Relaxed point defects in Ag2HgSiSe3S (Cm)

Each is one defect in a periodic cell, named by the atoms that it adds and removes. Nearby atoms may have rearranged, and its site needn't be the most stable one. Unless it was free, the lattice is the bulk crystal's, which may come from another functional.

One S vacancy (Ag16Hg8S7Se24Si8), relaxed in HSE06:
63
Lattice="-8.1499 -8.2027 -0.0132 0 -16.4054 0 -8.0887 0 12.0071" pbc="T T T"
Ag -4.143 -18.547 0.007
Ag -4.143 -14.264 0.007
Ag -0.11 -10.19 0.046
Ag -0.11 -6.216 0.046
Ag -3.858 -10.265 0.173
Ag -3.858 -6.141 0.173
Se -3.538 -16.406 1.533
Se -7.945 -20.554 1.564
S -8.292 -16.406 1.629
Se -7.945 -12.257 1.564
S -4.331 -12.325 1.623
S -4.331 -4.081 1.623
Se -3.804 -8.203 1.723
Hg -7.589 -8.203 2.774
Si -10.049 -16.406 2.865
Hg -5.951 -16.406 2.894
Si -6.057 -12.243 2.884
Si -6.057 -4.162 2.884
Hg -2.113 -12.304 3.065
Si -10.089 -8.203 3.142
Hg -2.113 -4.101 3.065
Se -6.101 -10.315 4.082
Se -6.101 -6.091 4.082
Se -6.075 -18.724 4.253
Se -10.097 -18.195 4.337
Se -10.097 -14.616 4.337
Se -6.075 -14.087 4.253
Se -10.234 -22.772 4.49
Se -10.234 -10.039 4.49
Ag -4.161 -9.936 5.842
Ag -4.161 -6.47 5.842
Ag -7.969 -10.472 5.941
Ag -7.969 -5.934 5.941
Ag -8.075 -18.624 6.005
Ag -8.075 -14.187 6.005
Ag -4.21 -14.382 6.124
Ag -4.21 -2.024 6.124
Se -11.81 -20.361 7.426
Se -11.81 -12.45 7.426
Se -7.718 -8.203 7.44
Se -7.743 -16.406 7.505
S -12.367 -8.203 7.607
S -12.365 -16.406 7.698
S -8.242 -12.312 7.69
S -8.242 -4.094 7.69
Si -14.113 -16.406 8.902
Si -10.017 -12.317 8.857
Si -14.072 -8.203 8.875
Hg -9.959 -8.203 8.867
Si -10.017 -4.089 8.857
Hg -13.986 -20.48 8.973
Hg -9.977 -16.406 8.96
Hg -13.986 -12.331 8.973
Se -10.131 -10.494 10.239
Se -10.131 -5.911 10.239
Se -13.958 -22.813 10.298
Se -10.147 -18.704 10.304
Se -14.241 -18.2 10.335
Se -14.241 -14.611 10.335
Se -10.147 -14.107 10.304
Se -13.958 -9.998 10.298
Ag -7.917 -13.99 11.612
Ag -7.917 -2.416 11.612
